Relaxed surfaces of As2P2S7 (P21/c)

Miller indices refer to the conventional cell with roughly a = 11.7 Å, b = 8.2 Å, c = 11.4 Å, beta = 94.4°. A slab's termination, or an adsorbate's site, needn't be the most stable one. Unless it was free, the lattice is the bulk crystal's, which may come from another functional.

A (30-2) slab (32 As, 32 P and 112 S atoms), relaxed in r2SCAN+rVV10 with the first 88 atoms held:
176
Lattice="8.308 0 0 0 38.8214 0 0 0 29.4141" pbc="T T F"
S 0.216 9.964 11.825
S 3.938 29.374 11.825
As 3.084 15.572 11.895
As 1.07 34.983 11.895
P 1.181 11.791 11.961
P 2.973 31.201 11.961
S 2.729 0.499 12.055
P 1.421 1.93 12.103
As 0.603 5.25 12.104
S 1.425 19.91 12.055
P 2.733 21.34 12.103
As 3.551 24.661 12.104
S 2.33 3.78 12.23
S 8.086 13.348 12.227
S 4.338 17.431 12.239
S 1.824 23.19 12.23
S 4.376 32.758 12.227
S 8.124 36.842 12.239
S 6.248 7.116 12.341
S 6.214 26.527 12.341
S 5.858 3.176 12.436
S 6.604 22.587 12.436
S 2.45 11.75 13.6
S 1.704 31.161 13.6
S 2.06 7.81 13.696
S 2.094 27.221 13.696
S 0.222 1.578 13.809
S 5.978 11.147 13.806
S 0.184 16.906 13.797
S 3.932 20.989 13.809
S 6.484 30.557 13.806
S 3.97 36.317 13.797
As 7.705 9.676 13.932
P 6.887 12.997 13.934
As 4.757 29.087 13.932
P 5.575 32.407 13.934
S 5.579 14.427 13.981
S 6.883 33.838 13.981
P 7.127 3.135 14.075
As 7.238 18.764 14.142
P 5.335 22.546 14.075
As 5.224 38.175 14.142
S 8.092 4.963 14.211
S 4.37 24.373 14.211
S 3.938 5.479 15.203
S 0.216 24.89 15.203
P 2.973 7.306 15.339
As 1.07 11.088 15.272
P 1.181 26.717 15.339
As 3.084 30.499 15.272
S 2.729 15.425 15.433
S 1.425 34.836 15.433
As 3.551 0.766 15.482
P 1.421 16.856 15.48
As 0.603 20.177 15.482
P 2.733 36.267 15.48
S 4.376 8.863 15.605
S 8.124 12.947 15.617
S 2.33 18.706 15.608
S 8.086 28.274 15.605
S 4.338 32.357 15.617
S 1.824 38.117 15.608
S 6.214 2.632 15.718
S 6.248 22.042 15.718
S 5.858 18.102 15.814
S 6.604 37.513 15.814
S 1.704 7.266 16.978
S 2.45 26.677 16.978
S 2.094 3.326 17.074
S 2.06 22.736 17.074
S 6.484 6.662 17.184
S 3.97 12.421 17.175
S 0.222 16.505 17.187
S 5.978 26.073 17.184
S 0.184 31.832 17.175
S 3.932 35.915 17.187
As 4.757 5.191 17.31
P 5.575 8.512 17.311
As 7.705 24.602 17.31
P 6.887 27.923 17.311
S 6.883 9.943 17.359
S 5.579 29.353 17.359
As 5.224 14.28 17.519
P 7.127 18.062 17.453
As 7.238 33.691 17.519
P 5.335 37.472 17.453
S 4.37 0.478 17.589
S 8.092 19.889 17.589
S 3.93 6.599 7.031
S 1.878 16.829 6.983
S 0.224 26.009 7.031
S 2.276 36.24 6.983
As 5.303 8.331 7.399
As 7.159 27.742 7.399
S 3.866 14.549 8.421
S 0.288 33.96 8.421
S 1.296 5.289 8.624
P 2.874 16.388 8.557
S 2.858 24.699 8.624
P 1.28 35.799 8.557
P 2.665 6.643 8.695
P 1.489 26.054 8.695
S 1.899 8.588 8.77
As 3.725 9.895 8.754
S 4.321 17.918 8.839
S 2.255 27.999 8.77
As 0.429 29.305 8.754
S 8.141 37.328 8.839
S 6.639 7.617 9.058
S 5.823 27.027 9.058
S 2.086 12.273 10.305
S 1.69 16.253 10.273
S 2.068 31.684 10.305
S 2.464 35.664 10.273
S 0.203 1.991 10.414
S 3.814 6.267 10.43
S 6.468 15.705 10.373
S 3.951 21.402 10.414
S 0.34 25.677 10.43
S 5.994 35.116 10.373
As 4.764 14.235 10.465
P 5.54 17.559 10.526
As 7.698 33.646 10.465
P 6.922 36.97 10.526
S 6.837 18.982 10.607
S 5.625 38.392 10.607
P 5.367 7.674 10.708
P 7.095 27.085 10.708
As 7.247 3.816 10.772
S 4.581 9.6 10.808
As 5.215 23.226 10.772
S 7.881 29.011 10.808
S 0.427 0.841 18.606
As 3.093 6.626 18.642
S 3.727 20.252 18.606
As 1.061 26.037 18.642
P 1.213 2.768 18.706
P 2.941 22.178 18.706
S 1.471 10.871 18.807
S 2.683 30.282 18.807
P 2.768 12.293 18.888
As 3.544 15.617 18.949
P 1.386 31.704 18.888
As 0.61 35.028 18.949
S 7.968 4.175 18.985
S 4.357 8.451 19
S 1.84 14.147 19.041
S 4.494 23.586 18.985
S 8.105 27.861 19
S 2.314 33.558 19.041
S 6.618 13.599 19.141
S 6.222 17.579 19.109
S 5.844 33.01 19.141
S 6.24 36.99 19.109
S 2.485 2.825 20.356
S 1.669 22.236 20.356
S 6.053 1.853 20.644
S 3.987 11.935 20.575
S 6.409 21.264 20.644
S 0.167 31.346 20.575
As 7.879 0.547 20.66
P 6.819 3.799 20.719
As 4.583 19.958 20.66
P 5.643 23.209 20.719
S 5.45 5.153 20.79
S 7.011 24.564 20.79
P 5.434 13.464 20.857
P 7.028 32.875 20.857
S 4.442 15.303 20.993
S 8.02 34.714 20.993
As 1.149 2.111 22.015
As 3.005 21.522 22.015
S 8.084 3.843 22.383
S 6.43 13.024 22.431
S 4.378 23.254 22.383
S 6.032 32.434 22.431

A (10-1) slab (16 As, 16 P and 56 S atoms), relaxed in r2SCAN+rVV10 with the first 56 atoms held:
88
Lattice="8.308 0 0 0 15.3037 0 0 0 33.8147" pbc="T T F"
S 6.248 7.164 12.039
S 5.579 14.657 12.025
As 0.603 5.292 12.22
S 2.45 11.962 12.244
P 6.887 13.251 12.295
S 5.978 11.418 12.578
S 2.33 3.885 12.668
P 1.421 2.053 12.951
S 5.858 3.342 13.002
As 7.705 10.012 13.026
S 2.729 0.647 13.221
S 2.06 8.14 13.207
S 8.124 13.574 13.948
As 1.07 11.685 14.022
S 8.092 5.476 14.338
P 7.127 3.664 14.609
S 0.222 2.087 14.693
S 4.376 9.588 14.837
P 2.973 8.011 14.921
S 3.938 6.199 15.192
As 5.224 15.294 15.509
S 3.97 13.405 15.583
S 6.214 3.536 16.323
S 6.883 11.029 16.31
As 3.551 1.664 16.504
S 1.704 8.333 16.528
P 5.575 9.623 16.579
S 6.484 7.79 16.863
S 1.824 0.257 16.952
P 2.733 13.728 17.236
As 4.757 6.383 17.31
S 6.604 15.017 17.286
S 2.094 4.512 17.492
S 1.425 12.322 17.505
S 4.338 9.945 18.232
As 3.084 8.057 18.306
S 4.37 1.848 18.623
P 5.335 0.036 18.893
S 3.932 13.762 18.978
S 8.086 5.96 19.121
P 1.181 4.383 19.206
S 0.216 2.571 19.476
As 7.238 11.666 19.793
S 0.184 9.777 19.867
S 5.579 7.4 20.594
S 6.248 15.211 20.607
S 2.45 4.705 20.813
As 0.603 13.339 20.789
P 6.887 5.994 20.863
S 5.978 4.162 21.147
S 2.33 11.932 21.236
P 1.421 10.1 21.52
As 7.705 2.755 21.595
S 5.858 11.389 21.571
S 2.06 0.883 21.776
S 2.729 8.694 21.789
S 3.909 5.462 6.989
As 5.265 7.246 6.965
As 3.675 9.058 7.959
S 1.866 7.763 8.27
P 2.653 5.858 8.613
S 6.62 6.922 8.725
S 1.295 4.509 8.842
S 2.126 11.713 8.919
S 4.547 9.226 10.017
P 5.355 7.335 10.33
S 3.82 5.879 10.375
S 8.07 13.205 10.534
P 1.192 11.65 10.62
S 0.229 9.829 10.919
As 7.245 3.599 11.238
S 0.196 1.734 11.296
S 8.112 6.313 22.519
As 1.063 4.448 22.576
S 8.079 13.522 22.895
P 7.116 11.701 23.194
S 0.238 10.146 23.281
S 4.488 2.168 23.44
P 2.953 0.712 23.484
S 3.761 14.125 23.798
S 6.182 11.638 24.896
S 7.013 3.538 24.972
S 1.688 1.125 25.09
P 5.655 2.189 25.202
S 6.442 0.284 25.545
As 4.633 14.293 25.856
As 3.043 0.801 26.849
S 4.399 2.585 26.826

A (10-2) slab (24 As, 24 P and 84 S atoms), relaxed in r2SCAN+rVV10 with the first 56 atoms held:
132
Lattice="8.308 0 0 0 24.8733 0 0 0 29.5434" pbc="T T F"
S 4.338 11.269 11.339
S 8.124 23.706 11.339
As 4.757 7.607 11.701
As 7.705 20.044 11.701
As 3.084 9.521 12.059
As 1.07 21.958 12.059
As 5.224 0.985 12.212
As 7.238 13.422 12.212
S 2.094 5.913 12.516
S 2.06 18.349 12.516
As 3.551 2.899 12.57
As 0.603 15.336 12.57
S 0.184 11.674 12.932
S 3.97 24.111 12.932
S 1.824 1.733 13.475
S 8.086 7.834 13.547
S 2.33 14.169 13.475
S 4.376 20.271 13.547
S 6.604 1.338 13.976
S 5.858 13.774 13.976
P 1.181 6.382 14.17
P 2.973 18.819 14.17
P 2.733 0.11 14.373
S 5.579 9.693 14.434
P 1.421 12.547 14.373
S 6.883 22.13 14.434
S 4.37 3.802 14.496
S 8.092 16.238 14.496
S 0.216 4.774 15.048
S 3.938 17.211 15.048
S 2.729 11.319 15.11
S 1.425 23.756 15.11
P 6.887 8.466 15.171
P 5.575 20.903 15.171
P 5.335 2.194 15.374
P 7.127 14.63 15.374
S 2.45 7.238 15.567
S 1.704 19.675 15.567
S 3.932 0.742 15.996
S 0.222 13.179 15.996
S 5.978 6.843 16.068
S 6.484 19.28 16.068
S 8.124 9.339 16.611
S 4.338 21.775 16.611
S 6.248 2.664 17.027
As 7.705 5.677 16.973
S 6.214 15.1 17.027
As 4.757 18.114 16.973
As 1.07 7.591 17.331
As 3.084 20.028 17.331
As 5.224 11.492 17.484
As 7.238 23.928 17.484
As 0.603 0.969 17.842
As 3.551 13.405 17.842
S 3.97 9.744 18.204
S 0.184 22.18 18.204
As 7.193 2.775 7.018
As 5.269 15.212 7.018
As 0.454 4.839 7.268
S 2.011 7.763 7.271
As 3.7 17.276 7.268
S 2.143 20.2 7.271
S 0.267 1.143 7.678
S 3.887 13.58 7.678
S 2.279 3.784 8.03
S 1.875 16.22 8.03
S 4.379 9.731 8.25
S 8.083 22.168 8.25
S 5.841 3.12 8.781
S 6.62 15.556 8.781
P 2.955 8.294 8.876
P 1.199 20.731 8.876
P 1.511 2.118 9.038
P 2.643 14.555 9.038
S 7.896 5.753 9.125
S 6.852 11.618 9.121
S 4.566 18.19 9.125
S 5.61 24.054 9.121
S 2.879 0.953 9.733
S 1.275 13.39 9.733
S 3.93 6.699 9.79
S 0.224 19.136 9.79
P 5.561 10.402 9.874
P 6.901 22.839 9.874
P 7.111 4.098 10.109
P 5.351 16.535 10.109
S 1.712 9.163 10.299
S 2.442 21.599 10.299
S 0.343 2.77 10.674
S 3.811 15.206 10.674
S 6.474 8.789 10.806
S 5.988 21.225 10.806
S 6.243 4.552 11.78
S 6.219 16.989 11.78
S 2.089 4.024 17.764
S 2.065 16.461 17.764
S 1.834 12.224 18.737
S 2.32 24.661 18.737
S 4.497 5.807 18.869
S 7.965 18.243 18.869
S 6.596 11.85 19.245
S 5.866 24.287 19.245
P 2.957 4.478 19.434
P 1.197 16.915 19.434
P 2.747 10.611 19.67
P 1.407 23.047 19.67
S 8.084 1.877 19.753
S 7.033 7.623 19.81
S 4.378 14.313 19.753
S 5.429 20.06 19.81
S 3.742 2.823 20.419
S 1.456 9.395 20.422
S 0.412 15.26 20.419
S 2.698 21.832 20.422
P 5.665 6.458 20.506
P 6.797 18.894 20.506
P 7.109 0.282 20.667
P 5.353 12.719 20.667
S 1.687 5.457 20.763
S 2.467 17.893 20.763
S 3.929 11.282 21.293
S 0.225 23.718 21.293
S 6.433 4.792 21.514
S 6.029 17.229 21.514
S 4.421 7.433 21.865
S 8.041 19.87 21.865
S 6.165 0.813 22.273
As 4.608 3.737 22.276
S 6.297 13.25 22.273
As 7.854 16.174 22.276
As 3.039 5.801 22.525
As 1.115 18.238 22.525
